Relaxed point defects in Bi2WO6 (Pca21)

Each is one defect in a periodic cell, named by the atoms that it adds and removes. Nearby atoms may have rearranged, and its site needn't be the most stable one. Unless it was free, the lattice is the bulk crystal's, which may come from another functional.

One interstitial Cl atom (Bi32ClO96W16, charge -1), loosely relaxed in r2SCAN:
145
Lattice="0 0 -11.0001 10.9608 0 -5.5001 0 -16.5687 0" pbc="T T T"
O 10.523 -10.618 -15.939
O 9.527 -8.248 -15.151
O 9.634 -16.523 -15.106
O 9.291 -12.751 -15.087
O 9.447 -4.429 -14.736
Bi 8.093 -6.943 -13.951
Bi 10.858 -9.558 -13.946
Bi 8.323 -1.235 -13.862
W 10.927 -4.109 -13.762
W 8.165 -12.432 -13.712
O 8.635 -10.643 -13.384
O 5.914 -5.851 -13.398
O 7.832 -14.225 -13.292
O 5.067 -2.307 -13.321
O 10.593 -2.327 -13.322
O 9.657 -8.17 -12.451
O 4.186 -8.273 -12.389
O 6.878 -8.202 -12.444
O 4.014 -16.529 -12.334
O 9.502 -16.536 -12.33
O 9.8 -12.748 -12.291
O 7.061 -3.741 -12.324
O 6.788 -0.04 -12.34
O 4.326 -12.646 -12.186
O 4.247 -4.412 -11.983
O 9.717 -4.437 -11.991
O 7.036 -12.15 -11.89
Bi 8.353 -9.463 -11.27
Bi 2.87 -9.539 -11.179
Bi 5.569 -6.933 -11.196
Bi 8.048 -15.3 -11.121
Bi 2.6 -15.227 -11.113
Bi 5.308 -1.25 -11.119
Bi 10.836 -1.223 -11.125
W 2.756 -4.111 -11.012
W 8.238 -4.093 -11.016
W 5.572 -12.474 -10.873
O 5.76 -14.36 -10.681
O 2.311 -5.898 -10.658
O 10.483 -10.635 -10.631
O 7.761 -5.858 -10.645
O 8.628 -2.33 -10.552
O 0.424 -14.094 -10.487
O 5.163 -10.681 -10.473
O 3.093 -2.333 -10.549
O 1.299 -8.272 -9.651
O 4.012 -8.211 -9.673
O 6.719 -8.143 -9.684
O 9.572 -8.144 -9.716
O 9.625 -16.552 -9.581
O 1.405 -16.519 -9.58
O 4.13 -16.547 -9.583
O 1.153 -3.809 -9.574
O 6.637 -3.756 -9.558
O 6.87 -0.054 -9.611
O 3.951 -12.791 -9.476
O 9.518 -12.792 -9.386
O 1.301 -12.029 -9.254
O 3.981 -4.456 -9.248
O 9.452 -4.457 -9.236
O 6.768 -12.555 -9.135
Cl 8.051 -10.295 -8.546
Bi 10.867 -9.483 -8.485
Bi 8.064 -6.943 -8.458
Bi 5.601 -15.266 -8.435
Bi 0.113 -15.205 -8.407
Bi 5.316 -9.478 -8.433
Bi 2.588 -6.965 -8.434
Bi 8.309 -1.273 -8.379
Bi 2.822 -1.215 -8.351
W 5.439 -4.087 -8.258
W 10.927 -4.124 -8.255
W 2.703 -12.398 -8.239
W 8.336 -12.716 -8.042
O 7.84 -14.5 -7.927
O 0.41 -5.897 -7.904
O 5.918 -5.854 -7.861
O 2.275 -14.17 -7.786
O 3.191 -10.617 -7.847
O 5.045 -2.321 -7.822
O 10.577 -2.349 -7.805
O 9.527 -11.481 -6.887
O 1.449 -8.251 -6.882
O 9.679 -8.276 -6.91
O 4.143 -8.177 -6.888
O 6.928 -8.189 -6.878
O 6.762 -0.05 -6.851
O 1.284 -16.524 -6.842
O 4.014 -16.53 -6.83
O 4.314 -12.773 -6.753
O 1.574 -3.817 -6.818
O 7.062 -3.741 -6.818
O 9.526 -0.034 -6.838
O 9.729 -13.671 -6.728
O 1.49 -12.04 -6.472
O 9.717 -4.453 -6.485
O 4.244 -4.419 -6.48
O 7.041 -12.291 -6.437
Bi 2.895 -9.519 -5.71
Bi 0.123 -6.951 -5.704
Bi 5.628 -6.946 -5.693
Bi 2.598 -15.265 -5.615
Bi 8.135 -15.338 -5.645
W 10.762 -12.399 -5.61
Bi 8.418 -9.524 -5.63
Bi 10.848 -1.257 -5.602
Bi 5.341 -1.23 -5.619
W 5.505 -12.456 -5.466
W 0.028 -12.404 -5.486
W 2.759 -4.111 -5.504
W 8.242 -4.089 -5.511
O 5.134 -10.643 -5.177
O 0.419 -14.181 -5.067
O 2.345 -5.895 -5.11
O 7.776 -5.861 -5.133
O 3.095 -2.331 -5.056
O 8.643 -2.321 -5.068
O 5.81 -14.227 -4.975
O 1.331 -8.247 -4.152
O 4.148 -16.529 -4.075
O 4.063 -8.254 -4.137
O 6.8 -8.253 -4.144
O 1.15 -3.812 -4.067
O 6.642 -3.742 -4.07
O 1.431 -0.006 -4.111
O 6.867 -0.039 -4.059
O 3.942 -12.679 -3.987
O 1.3 -12.041 -3.762
O 6.676 -12.101 -3.653
O 3.98 -4.425 -3.74
Bi 5.585 -15.296 -2.852
Bi 5.379 -9.51 -2.94
Bi 2.639 -6.975 -2.948
Bi 2.835 -1.239 -2.878
Bi 0.078 -15.288 -2.84
W 5.452 -4.079 -2.766
W 2.724 -12.376 -2.711
O 0.435 -5.905 -2.373
O 2.36 -14.152 -2.258
O 3.139 -10.601 -2.313
O 1.451 -8.286 -1.4
O 1.291 -16.534 -1.32
O 1.581 -3.793 -1.326
O 1.279 -12.059 -1.061
Bi 0.142 -6.986 -0.204

One interstitial Cl atom (Bi32ClO96W16, charge +1), loosely relaxed in r2SCAN:
145
Lattice="0 0 -11.0001 10.9608 0 -5.5001 0 -16.5687 0" pbc="T T T"
O 10.482 -10.699 -16.099
O 9.519 -8.212 -15.169
O 9.634 -16.557 -15.072
O 9.418 -12.821 -14.985
O 9.45 -4.42 -14.734
Bi 10.877 -9.523 -13.99
Bi 8.089 -6.906 -13.947
W 10.932 -4.114 -13.763
Bi 8.345 -1.288 -13.833
W 8.197 -12.471 -13.722
O 8.654 -10.648 -13.418
O 5.9 -5.889 -13.362
O 7.805 -14.238 -13.279
O 5.08 -2.331 -13.302
O 10.584 -2.337 -13.292
O 9.702 -8.185 -12.505
O 4.203 -8.274 -12.408
O 6.914 -8.238 -12.443
O 9.775 -12.767 -12.258
O 4.299 -12.684 -12.275
O 7.07 -3.774 -12.311
O 6.785 -0.061 -12.331
O 4.034 -0.008 -12.323
O 9.518 0 -12.316
O 9.724 -4.471 -11.986
O 4.253 -4.44 -11.967
O 6.987 -12.104 -11.943
Bi 8.423 -9.534 -11.409
Bi 2.859 -9.532 -11.233
Bi 5.618 -6.99 -11.21
Bi 2.62 -15.294 -11.115
Bi 8.061 -15.339 -11.119
Bi 5.338 -1.297 -11.115
Bi 10.842 -1.263 -11.107
W 0.012 -12.454 -10.964
W 5.503 -12.463 -10.971
W 2.762 -4.115 -11.006
W 8.251 -4.117 -11.003
O 5.797 -14.282 -10.634
O 10.498 -10.661 -10.608
O 2.298 -5.893 -10.647
O 7.772 -5.89 -10.632
O 0.46 -14.215 -10.493
O 5.103 -10.7 -10.488
O 8.642 -2.353 -10.547
O 3.119 -2.339 -10.547
O 1.289 -8.262 -9.698
O 3.997 -8.223 -9.683
O 9.669 -8.084 -9.742
O 9.653 -16.558 -9.567
O 6.786 -8.265 -9.613
O 1.157 -3.783 -9.568
O 6.643 -3.78 -9.559
O 6.878 -0.067 -9.581
O 1.421 -0.009 -9.572
O 4.144 -0.014 -9.569
O 9.446 -12.881 -9.499
O 3.912 -12.785 -9.508
O 6.777 -12.421 -9.166
O 1.259 -12.083 -9.239
O 3.977 -4.461 -9.234
O 9.461 -4.48 -9.229
Cl 7.922 -9.905 -8.624
Bi 10.942 -9.399 -8.491
Bi 2.563 -6.948 -8.469
Bi 8.101 -6.926 -8.459
Bi 5.546 -15.389 -8.362
Bi 0.126 -15.287 -8.355
Bi 5.145 -9.516 -8.39
Bi 2.822 -1.281 -8.355
Bi 8.346 -1.27 -8.352
W 5.448 -4.102 -8.259
W 10.938 -4.126 -8.256
W 8.226 -12.797 -8.19
W 2.705 -12.436 -8.229
O 0.412 -5.906 -7.952
O 7.962 -14.545 -7.895
O 3.143 -10.629 -7.876
O 5.916 -5.871 -7.858
O 2.309 -14.207 -7.791
O 10.577 -2.351 -7.81
O 5.066 -2.331 -7.817
O 8.87 -10.949 -7.664
O 1.424 -8.287 -6.922
O 9.652 -8.259 -6.915
O 4.112 -8.159 -6.874
O 4.042 -16.565 -6.842
O 4.288 -12.769 -6.776
O 6.91 -8.139 -6.805
O 1.578 -3.84 -6.82
O 7.063 -3.762 -6.813
O 6.768 -0.063 -6.801
O 1.309 -0.004 -6.821
O 9.53 -0.012 -6.796
O 9.77 -12.95 -6.731
O 7.01 -12.367 -6.509
O 1.482 -12.078 -6.482
O 9.726 -4.46 -6.483
O 4.255 -4.419 -6.472
Bi 2.851 -9.487 -5.678
Bi 0.137 -6.951 -5.716
Bi 5.588 -6.893 -5.687
Bi 2.612 -15.292 -5.605
Bi 8.283 -9.396 -5.556
Bi 5.329 -1.298 -5.613
Bi 10.851 -1.273 -5.61
Bi 8.096 -15.402 -5.532
W 5.511 -12.481 -5.494
W 0.028 -12.431 -5.479
W 2.764 -4.115 -5.504
W 8.248 -4.096 -5.508
O 5.177 -10.665 -5.195
O 0.45 -14.214 -5.055
O 2.37 -5.901 -5.106
O 7.784 -5.868 -5.115
O 3.098 -2.331 -5.068
O 8.626 -2.327 -5.062
O 5.797 -14.26 -4.99
O 1.402 -8.229 -4.193
O 4.085 -8.26 -4.147
O 6.802 -8.232 -4.125
O 1.154 -3.812 -4.071
O 1.439 -0.003 -4.076
O 4.162 -0.005 -4.073
O 3.922 -12.683 -4.031
O 6.648 -3.777 -4.047
O 6.895 -0.05 -4.048
O 1.248 -12.078 -3.735
O 6.757 -12.147 -3.741
O 3.985 -4.425 -3.727
Bi 5.373 -9.535 -2.954
Bi 2.681 -6.944 -2.958
Bi 0.129 -15.299 -2.872
Bi 2.843 -1.268 -2.858
Bi 5.568 -15.321 -2.846
W 2.711 -12.4 -2.74
W 5.457 -4.1 -2.743
O 3.142 -10.606 -2.369
O 0.461 -5.903 -2.382
O 2.369 -14.185 -2.3
O 1.454 -8.254 -1.44
O 1.591 -3.788 -1.324
O 1.308 -0.003 -1.329
O 1.444 -12.088 -0.991
Bi 0.126 -6.96 -0.237

One interstitial Cl atom (Bi32ClO96W16, charge +3), loosely relaxed in r2SCAN:
145
Lattice="0 0 -11.0001 10.9608 0 -5.5001 0 -16.5687 0" pbc="T T T"
O 10.602 -10.626 -16.047
O 9.504 -8.26 -15.138
O 9.623 -0.002 -15.082
O 9.432 -12.699 -15.033
O 9.479 -4.454 -14.723
Bi 8.094 -6.929 -13.966
Bi 10.612 -9.586 -13.853
Bi 8.288 -1.262 -13.868
W 8.203 -12.452 -13.753
W 5.453 -4.1 -13.722
W 10.911 -4.056 -13.718
O 7.855 -14.221 -13.365
O 8.637 -10.591 -13.385
O 5.923 -5.913 -13.325
O 5.077 -2.338 -13.303
O 10.539 -2.307 -13.308
O 4.239 -8.291 -12.43
O 6.955 -8.239 -12.392
O 9.659 -8.248 -12.356
O 4.042 -16.55 -12.329
O 9.517 -16.565 -12.338
O 4.282 -12.746 -12.313
O 9.791 -12.737 -12.321
O 7.029 -3.789 -12.261
O 6.785 0 -12.341
O 6.987 -12.106 -12.031
O 4.223 -4.468 -11.974
O 9.696 -4.449 -11.984
Bi 2.908 -9.761 -11.592
Bi 5.65 -6.913 -11.289
Bi 8.32 -9.548 -11.184
Bi 2.59 -15.329 -11.098
Bi 8.089 -15.292 -11.109
Bi 10.818 -1.268 -11.089
Bi 5.357 -1.245 -11.105
W 0.049 -12.402 -11
W 5.516 -12.446 -11.031
W 2.763 -4.1 -10.977
W 8.232 -4.117 -10.977
O 10.586 -10.643 -10.699
O 0.379 -14.178 -10.588
O 5.914 -14.242 -10.603
O 5.063 -10.709 -10.618
O 7.741 -5.93 -10.643
O 3.137 -2.329 -10.557
O 2.294 -5.872 -10.542
O 8.607 -2.359 -10.532
O 9.627 -16.559 -9.577
O 4.161 -16.538 -9.58
O 9.466 -8.274 -9.648
O 6.654 -8.244 -9.586
O 1.396 -0.035 -9.586
O 6.911 -0.004 -9.594
O 3.976 -12.898 -9.535
O 9.438 -12.694 -9.542
O 1.322 -8.164 -9.502
O 1.183 -3.773 -9.486
O 6.67 -3.817 -9.509
O 3.754 -8.703 -9.357
O 6.753 -12.145 -9.273
O 1.372 -12.178 -9.22
O 9.476 -4.512 -9.241
O 3.989 -4.428 -9.217
Cl 2.517 -9.599 -8.777
Bi 10.774 -9.564 -8.469
Bi 8.061 -6.935 -8.468
Bi 5.609 -15.282 -8.396
Bi 2.856 -1.255 -8.355
Bi 0.056 -15.368 -8.342
W 8.213 -12.423 -8.268
Bi 2.422 -6.671 -8.306
Bi 8.31 -1.261 -8.344
W 2.773 -12.693 -8.23
Bi 5.677 -9.612 -8.198
W 5.456 -4.114 -8.22
W 10.917 -4.132 -8.219
O 2.393 -14.418 -7.918
O 3.444 -10.757 -7.919
O 8.556 -10.594 -7.902
O 7.885 -14.198 -7.805
O 0.445 -5.884 -7.843
O 5.909 -5.9 -7.838
O 10.523 -2.369 -7.799
O 5.101 -2.331 -7.792
O 6.984 -8.254 -6.876
O 9.687 -8.278 -6.9
O 4.042 -16.558 -6.819
O 6.787 -16.564 -6.842
O 9.52 -16.558 -6.834
O 4.264 -12.803 -6.778
O 9.803 -12.646 -6.793
O 4.331 -8.377 -6.829
O 7.04 -3.801 -6.768
O 1.287 -0.044 -6.818
O 1.531 -8.068 -6.739
O 1.536 -3.775 -6.75
O 1.547 -12.209 -6.546
O 6.927 -12.086 -6.527
O 9.71 -4.488 -6.47
O 4.203 -4.444 -6.476
Bi 8.403 -9.547 -5.68
Bi 5.601 -6.957 -5.695
Bi 2.606 -15.372 -5.554
Bi 8.088 -15.289 -5.618
Bi 0.094 -6.949 -5.605
Bi 5.359 -1.259 -5.627
Bi 10.82 -1.276 -5.615
W 0.053 -12.443 -5.538
W 5.502 -12.443 -5.489
Bi 2.865 -9.426 -5.543
W 2.751 -4.098 -5.46
W 8.243 -4.126 -5.483
O 0.351 -14.222 -5.068
O 5.908 -14.211 -5.064
O 5.043 -10.677 -5.085
O 2.293 -5.877 -5.066
O 7.793 -5.908 -5.097
O 8.616 -2.352 -5.046
O 3.134 -2.332 -5.019
O 6.789 -8.243 -4.166
O 4.129 -16.536 -4.076
O 1.281 -8.251 -4.1
O 4.035 -8.234 -4.123
O 1.398 -0.024 -4.069
O 6.885 -0.006 -4.088
O 3.928 -12.839 -4.05
O 1.177 -3.8 -3.989
O 6.674 -3.811 -4
O 1.274 -12.131 -3.787
O 6.759 -12.106 -3.771
O 4.007 -4.458 -3.726
Bi 5.447 -9.538 -2.985
Bi 0.065 -15.307 -2.856
Bi 5.585 -15.299 -2.863
Bi 2.599 -6.932 -2.924
W 2.711 -12.508 -2.785
Bi 2.838 -1.266 -2.837
O 3.192 -10.638 -2.545
O 2.317 -14.241 -2.328
O 0.437 -5.93 -2.33
O 1.45 -8.31 -1.426
O 1.544 -3.802 -1.257
O 1.288 -0.021 -1.338
O 1.522 -12.052 -1.02
Bi 0.157 -7.008 -0.24

One interstitial Cl atom (Bi32ClO96W16, atomic moments summing to 0.9 μB), loosely relaxed in r2SCAN:
145
Lattice="0 0 -11.0001 10.9608 0 -5.5001 0 -16.5687 0" pbc="T T T"
O 10.556 -10.595 -15.969
O 9.626 -16.525 -15.101
O 9.353 -12.751 -15.052
O 9.526 -8.218 -15.134
O 9.448 -4.432 -14.733
Bi 10.857 -9.538 -13.939
Bi 8.086 -6.93 -13.922
Bi 8.337 -1.261 -13.856
W 10.928 -4.114 -13.759
W 8.175 -12.432 -13.723
O 8.63 -10.643 -13.368
O 5.907 -5.858 -13.399
O 7.825 -14.224 -13.309
O 5.068 -2.307 -13.321
O 10.586 -2.329 -13.319
O 4.183 -8.265 -12.394
O 6.878 -8.21 -12.434
O 9.652 -8.173 -12.436
O 4.017 -16.544 -12.339
O 9.503 -16.547 -12.331
O 9.769 -12.757 -12.268
O 7.06 -3.748 -12.321
O 6.78 -0.043 -12.346
O 4.277 -12.662 -12.238
O 4.248 -4.41 -11.981
O 9.716 -4.445 -11.989
O 6.985 -12.15 -11.935
Bi 8.352 -9.464 -11.253
Bi 2.856 -9.519 -11.182
Bi 5.571 -6.939 -11.194
Bi 8.049 -15.313 -11.134
Bi 2.6 -15.244 -11.121
Bi 5.312 -1.27 -11.134
Bi 10.835 -1.234 -11.125
W 2.757 -4.11 -11.01
W 8.239 -4.096 -11.013
W 5.51 -12.47 -10.944
O 5.76 -14.32 -10.663
O 2.321 -5.896 -10.655
O 10.473 -10.628 -10.623
O 7.763 -5.862 -10.641
O 8.632 -2.332 -10.555
O 5.151 -10.687 -10.494
O 3.097 -2.33 -10.546
O 0.506 -14.104 -10.434
O 1.302 -8.267 -9.652
O 4.015 -8.213 -9.677
O 6.723 -8.146 -9.669
O 9.578 -8.132 -9.706
O 4.128 -16.562 -9.583
O 9.627 -16.555 -9.591
O 1.407 -16.528 -9.581
O 1.157 -3.808 -9.567
O 6.641 -3.759 -9.555
O 6.865 -0.056 -9.608
O 3.93 -12.777 -9.496
O 9.485 -12.803 -9.41
O 1.286 -12.022 -9.272
O 6.768 -12.497 -9.164
O 3.984 -4.453 -9.245
O 9.455 -4.458 -9.235
Cl 8.106 -10.257 -8.453
Bi 10.891 -9.439 -8.481
Bi 8.073 -6.926 -8.46
Bi 5.561 -15.334 -8.409
Bi 0.116 -15.226 -8.379
Bi 5.318 -9.469 -8.439
Bi 2.589 -6.963 -8.437
Bi 8.321 -1.27 -8.38
Bi 2.808 -1.243 -8.365
W 5.443 -4.088 -8.256
W 10.929 -4.122 -8.252
W 2.697 -12.393 -8.242
W 8.238 -12.747 -8.119
O 7.88 -14.51 -7.94
O 3.183 -10.616 -7.858
O 0.411 -5.901 -7.905
O 5.913 -5.856 -7.854
O 2.275 -14.161 -7.788
O 5.044 -2.321 -7.819
O 10.572 -2.344 -7.806
O 9.509 -11.661 -6.872
O 1.448 -8.252 -6.886
O 9.673 -8.251 -6.889
O 4.154 -8.175 -6.895
O 6.928 -8.175 -6.853
O 1.288 -16.532 -6.84
O 4.018 -16.542 -6.845
O 4.291 -12.77 -6.763
O 1.571 -3.82 -6.815
O 7.06 -3.74 -6.814
O 6.754 -0.052 -6.834
O 9.513 -0.018 -6.825
O 9.903 -13.61 -6.691
O 7.015 -12.326 -6.482
O 1.461 -12.031 -6.493
O 9.717 -4.452 -6.484
O 4.243 -4.418 -6.476
Bi 2.899 -9.511 -5.711
Bi 0.128 -6.949 -5.703
Bi 5.614 -6.922 -5.689
Bi 8.101 -15.378 -5.582
Bi 2.601 -15.267 -5.62
Bi 8.359 -9.444 -5.577
Bi 5.321 -1.267 -5.627
Bi 10.843 -1.26 -5.619
W 5.496 -12.463 -5.482
W 0.013 -12.396 -5.484
W 10.868 -12.391 -5.517
W 2.757 -4.112 -5.502
W 8.242 -4.091 -5.508
O 5.143 -10.649 -5.193
O 0.433 -14.171 -5.055
O 2.348 -5.897 -5.112
O 7.775 -5.859 -5.123
O 3.095 -2.327 -5.064
O 8.641 -2.321 -5.06
O 5.798 -14.237 -4.985
O 1.344 -8.24 -4.156
O 4.155 -16.544 -4.083
O 6.816 -8.252 -4.144
O 4.076 -8.248 -4.142
O 1.152 -3.81 -4.063
O 6.642 -3.744 -4.065
O 1.441 -0.005 -4.113
O 6.882 -0.037 -4.063
O 3.924 -12.676 -4.013
O 1.269 -12.02 -3.761
O 6.71 -12.107 -3.704
O 3.978 -4.42 -3.738
Bi 0.11 -15.296 -2.881
Bi 5.573 -15.301 -2.855
Bi 5.373 -9.507 -2.927
Bi 2.648 -6.966 -2.946
Bi 2.838 -1.247 -2.878
W 5.451 -4.082 -2.763
W 2.705 -12.368 -2.735
O 0.439 -5.901 -2.373
O 2.322 -14.143 -2.284
O 3.14 -10.593 -2.343
O 1.448 -8.266 -1.403
O 1.291 -16.539 -1.329
O 1.579 -3.79 -1.32
O 1.344 -12.037 -1.027
Bi 0.14 -6.966 -0.202

One interstitial Cl atom (Bi32ClO96W16, charge +2, atomic moments summing to 0.9 μB), loosely relaxed in r2SCAN:
145
Lattice="0 0 -11.0001 10.9608 0 -5.5001 0 -16.5687 0" pbc="T T T"
O 10.483 -10.688 -16.101
O 9.52 -8.213 -15.171
O 9.629 -16.557 -15.07
O 9.421 -12.819 -14.991
O 9.448 -4.45 -14.721
Bi 10.877 -9.54 -14.012
Bi 8.088 -6.906 -13.95
Bi 8.334 -1.284 -13.827
W 8.198 -12.475 -13.73
W 10.925 -4.118 -13.747
O 8.658 -10.642 -13.437
O 5.903 -5.899 -13.367
O 7.805 -14.232 -13.278
O 10.566 -2.351 -13.289
O 5.069 -2.348 -13.305
O 9.711 -8.204 -12.504
O 4.196 -8.266 -12.416
O 6.913 -8.244 -12.443
O 9.782 -12.756 -12.265
O 4.307 -12.661 -12.27
O 7.076 -3.786 -12.318
O 6.782 -0.058 -12.331
O 4.035 -0.008 -12.323
O 9.518 -0.001 -12.316
O 4.25 -4.458 -11.964
O 9.731 -4.488 -11.964
O 6.995 -12.085 -11.947
Bi 8.411 -9.568 -11.453
Bi 2.865 -9.536 -11.238
Bi 5.617 -6.977 -11.227
Bi 2.621 -15.294 -11.112
Bi 8.062 -15.344 -11.113
Bi 5.339 -1.297 -11.113
Bi 10.843 -1.257 -11.096
W 5.514 -12.455 -10.97
W 0.016 -12.448 -10.967
W 2.76 -4.122 -11.003
W 8.247 -4.118 -10.999
O 5.808 -14.266 -10.634
O 10.494 -10.655 -10.604
O 2.293 -5.903 -10.637
O 7.762 -5.889 -10.615
O 0.466 -14.201 -10.494
O 5.122 -10.683 -10.472
O 8.637 -2.356 -10.546
O 3.112 -2.349 -10.543
O 1.292 -8.26 -9.697
O 4.005 -8.213 -9.687
O 9.643 -8.105 -9.726
O 9.653 -16.558 -9.567
O 6.774 -8.238 -9.6
O 1.15 -3.807 -9.555
O 6.633 -3.779 -9.559
O 6.875 -0.068 -9.583
O 1.419 -0.006 -9.572
O 4.144 -0.016 -9.57
O 9.457 -12.872 -9.498
O 3.921 -12.773 -9.511
O 6.794 -12.399 -9.17
O 1.271 -12.062 -9.24
O 3.973 -4.47 -9.228
O 9.451 -4.48 -9.217
Cl 7.923 -9.873 -8.641
Bi 2.569 -6.941 -8.482
Bi 5.545 -15.396 -8.354
Bi 0.12 -15.291 -8.353
Bi 5.162 -9.488 -8.408
Bi 8.066 -6.882 -8.435
Bi 2.819 -1.28 -8.353
W 5.443 -4.101 -8.255
W 10.934 -4.13 -8.251
Bi 8.345 -1.272 -8.348
W 8.236 -12.8 -8.192
W 2.715 -12.436 -8.231
O 7.963 -14.544 -7.911
O 3.183 -10.618 -7.883
O 0.412 -5.919 -7.893
O 5.922 -5.871 -7.852
O 2.314 -14.198 -7.798
O 10.574 -2.356 -7.801
O 5.059 -2.337 -7.806
O 8.872 -10.913 -7.7
O 1.443 -8.301 -6.916
O 9.654 -8.265 -6.92
O 4.13 -8.175 -6.891
O 4.042 -16.566 -6.841
O 4.296 -12.764 -6.779
O 6.905 -8.143 -6.807
O 1.576 -3.827 -6.819
O 7.069 -3.764 -6.813
O 6.769 -0.064 -6.801
O 1.308 -0.002 -6.821
O 9.531 -0.013 -6.797
O 9.768 -12.927 -6.736
O 7.023 -12.35 -6.515
O 1.493 -12.054 -6.489
O 9.725 -4.473 -6.474
O 4.242 -4.437 -6.466
Bi 2.88 -9.52 -5.681
Bi 0.158 -6.992 -5.738
Bi 5.595 -6.892 -5.677
Bi 2.616 -15.294 -5.602
Bi 5.331 -1.296 -5.606
Bi 10.852 -1.273 -5.608
Bi 8.098 -15.404 -5.531
W 5.521 -12.478 -5.5
W 0.037 -12.423 -5.486
Bi 8.283 -9.396 -5.55
W 2.754 -4.113 -5.502
W 8.247 -4.101 -5.504
O 5.175 -10.658 -5.201
O 0.458 -14.2 -5.059
O 2.309 -5.913 -5.132
O 7.775 -5.877 -5.115
O 3.098 -2.34 -5.061
O 5.802 -14.253 -4.995
O 8.63 -2.34 -5.047
O 4.075 -8.257 -4.161
O 1.384 -8.249 -4.191
O 6.799 -8.232 -4.127
O 1.147 -3.814 -4.068
O 6.632 -3.788 -4.054
O 1.435 -0.001 -4.077
O 4.157 -0.004 -4.071
O 3.93 -12.675 -4.031
O 6.892 -0.046 -4.049
O 1.256 -12.062 -3.74
O 6.76 -12.14 -3.748
O 3.97 -4.462 -3.73
Bi 5.366 -9.533 -2.961
Bi 0.002 -9.418 -2.96
Bi 2.668 -6.946 -2.96
Bi 0.129 -15.298 -2.868
Bi 2.838 -1.266 -2.85
Bi 5.562 -15.32 -2.846
W 2.717 -12.394 -2.744
W 5.445 -4.111 -2.749
O 3.142 -10.595 -2.371
O 0.456 -5.911 -2.384
O 2.373 -14.174 -2.296
O 1.447 -8.267 -1.442
O 1.589 -3.801 -1.318
O 1.308 0.001 -1.328
O 1.444 -12.073 -0.996
Bi 0.12 -6.959 -0.239
